Relaxed structures: In0.875Al0.125As/In0.25Al0.75As0.1875Sb0.8125 on In0.875Al0.125As(001)

Each layer is strained to the substrate's lattice, and an alloy is one quasirandom cell.

A superlattice of the two layers (Al20As28In28Sb20), relaxed in r2SCAN:
96
Lattice="8.5334 0 0 0 8.5334 0 0 0 36.9236" pbc="T T T"
In 0.042 4.29 0.712
In 0.006 8.507 0.745
Al 4.236 4.304 0.828
In 4.269 8.495 0.771
As 2.211 4.276 2.238
As 6.333 4.287 2.157
As 2.128 -0.001 2.292
As 6.414 8.521 2.272
In 6.395 2.164 3.742
In 2.145 2.147 3.812
In 2.14 6.393 3.797
In 6.398 6.375 3.768
As 4.3 2.137 5.327
As 8.508 2.142 5.315
As 4.279 6.399 5.304
As 8.526 6.39 5.298
In 4.296 4.283 6.842
In 8.506 4.279 6.844
In 4.297 8.518 6.842
In 8.504 8.518 6.847
As 2.143 0 8.339
As 2.134 4.263 8.318
As 6.4 4.367 8.417
As 6.389 8.429 8.438
In 6.383 2.142 9.843
Al 6.385 6.384 9.848
In 2.154 2.146 9.851
In 2.15 6.384 9.851
As 8.428 6.397 11.244
As 8.53 2.128 11.331
As 4.373 6.303 11.312
As 4.273 2.222 11.402
Al 4.296 4.281 12.763
In 8.496 4.283 12.812
In 4.285 8.509 12.794
In 8.51 8.508 12.813
As 2.255 4.279 14.152
As 6.267 4.255 14.252
As 2.138 8.52 14.301
As 6.389 0.006 14.351
In 2.179 2.183 15.755
In 2.175 6.348 15.763
In 6.347 6.376 15.813
In 6.344 2.152 15.852
As 0.014 6.288 17.247
As 0.028 2.231 17.281
As 4.223 2.118 17.437
As 4.238 6.404 17.4
Al -0.001 4.276 18.648
Al 4.258 4.277 18.7
In 0.089 8.51 18.696
Al 4.159 8.509 18.748
Sb 2.113 4.345 20.218
Sb 6.414 4.328 20.237
Sb 6.324 8.476 20.25
As 2.214 8.449 20.258
In 2.133 2.055 21.795
Al 2.148 6.494 21.76
In 6.418 2.125 21.934
Al 6.404 6.416 21.854
Sb 0.031 6.445 23.38
Sb 4.252 6.432 23.381
Sb 0.056 2.094 23.644
Sb 4.225 2.097 23.598
Al 4.271 4.321 24.969
Al 8.532 4.349 25.014
Al 0.1 8.445 25.133
Al 4.179 8.467 25.088
Sb 2.162 4.397 26.513
As 2.161 8.394 26.517
Sb 6.371 4.31 26.589
Sb 6.384 8.496 26.586
In 2.15 2.047 27.997
Al 6.375 2.122 28.112
Al 2.244 6.5 28.097
Al 6.272 6.422 28.208
Sb 0.028 6.381 29.552
As 4.22 6.456 29.618
Sb 4.307 2.096 29.746
Sb 8.483 2.16 29.684
Al 4.246 4.423 31.051
Al 0.015 4.321 31.168
Al 4.187 8.389 31.203
In 0.071 8.48 31.362
Sb 2.169 4.376 32.675
Sb 6.365 4.41 32.65
As 2.288 8.415 32.786
Sb 6.255 8.42 32.843
In 2.232 2.073 34.255
In 6.323 2.206 34.345
Al 2.195 6.471 34.299
Al 6.359 6.353 34.439
Sb 0.047 6.417 35.84
Sb 0.034 2.115 35.936
Sb 4.233 6.292 35.999
Sb 4.244 2.237 36.149
